Relaxed structures: RhPoAt

Sheets with different numbers of (100) layers were taken from layered RhPoAt, stacked as in the bulk. Indices refer to the conventional cell of the ordered crystal (C2/m). On the hexagonal axes of the simpler crystal in which Po and At aren't told apart, (100) is of the type {0001}. Each sheet stands free in vacuum, and its atoms and in-plane lattice relaxed.

RhPoAt (C2/m), relaxed in rVV10:
{"group": "C2/m", "cell": {"a": 14.146, "b": 4.116, "c": 7.336, "beta": 121.06}, "sites": [["At", "4i", 0.1176, 0, 0.795], ["Po", "4i", 0.1368, 0.5, 0.3059], ["Rh", "4i", 0.248, 0.5, 0.7417]]}

A sheet of RhPoAt (C2/m), 1 layer, relaxed in r2SCAN+D3(BJ):
6
Lattice="7.0965 0 0 0 3.9788 0 0 0 16.2078" pbc="T T F"
At 2.327 0 6.474
Po 5.867 1.989 6.73
Rh 7.05 0 8.103
Rh 3.574 1.989 8.105
Po 4.757 0 9.478
At 1.2 1.989 9.733

A sheet of RhPoAt (C2/m), 1 layer, relaxed in rVV10:
6
Lattice="7.2147 0 0 0 4.0512 0 0 0 16.2078" pbc="T T F"
At 2.367 0 6.453
Po 5.966 2.026 6.698
Rh 7.167 0 8.098
Rh 3.634 2.026 8.11
Po 4.835 0 9.51
At 1.219 2.026 9.755

A sheet of RhPoAt (C2/m), 2 layers, relaxed in r2SCAN+D3(BJ):
12
Lattice="7.126 0 0 0 3.9926 0 0 0 22.2665" pbc="T T F"
At 2.347 0 6.35
Po 5.909 1.996 6.626
Rh 7.093 0 7.999
Rh 3.604 1.996 7.986
Po 4.78 0 9.355
At 1.242 1.996 9.582
At 5.843 1.996 12.684
Po 2.304 0 12.912
Rh 7.118 0 14.267
Rh 3.48 1.996 14.28
Po 1.175 1.996 15.64
At 4.738 0 15.916

A sheet of RhPoAt (C2/m), 2 layers, relaxed in rVV10:
12
Lattice="7.2674 0 0 0 4.0787 0 0 0 22.2665" pbc="T T F"
At 2.384 0 6.393
Po 6.019 2.039 6.664
Rh 7.222 0 8.065
Rh 3.669 2.039 8.052
Po 4.861 0 9.448
At 1.264 2.039 9.654
At 5.962 2.039 12.613
Po 2.364 0 12.819
Rh 0.003 0 14.202
Rh 3.557 2.039 14.214
Po 1.206 2.039 15.603
At 4.842 0 15.874

A sheet of RhPoAt (C2/m), 3 layers, relaxed in r2SCAN+D3(BJ):
18
Lattice="7.1387 0 0 0 3.9978 0 0 0 28.3252" pbc="T T F"
At 2.353 0 6.267
Po 5.923 1.999 6.543
Rh 7.108 0 7.915
Rh 3.615 1.999 7.897
Po 4.792 0 9.264
At 1.251 1.999 9.492
At 5.858 1.999 12.558
Po 2.326 0 12.805
Rh 0.007 0 14.145
Rh 3.5 1.999 14.18
Po 1.181 1.999 15.52
At 4.788 0 15.768
At 2.256 0 18.833
Po 5.854 1.999 19.062
Rh 7.03 0 20.428
Rh 3.538 1.999 20.411
Po 4.722 0 21.782
At 1.155 1.999 22.059

A sheet of RhPoAt (C2/m), 3 layers, relaxed in rVV10:
18
Lattice="7.2905 0 0 0 4.0887 0 0 0 28.3252" pbc="T T F"
At 2.385 0 6.372
Po 6.035 2.044 6.644
Rh 7.24 0 8.04
Rh 3.678 2.044 8.024
Po 4.872 0 9.415
At 1.267 2.044 9.624
At 5.974 2.044 12.545
Po 2.381 0 12.777
Rh 0.01 0 14.143
Rh 3.572 2.044 14.182
Po 1.201 2.044 15.548
At 4.898 0 15.781
At 2.315 0 18.701
Po 6 2.044 18.91
Rh 7.194 0 20.301
Rh 3.632 2.044 20.285
Po 4.837 0 21.681
At 1.197 2.044 21.953
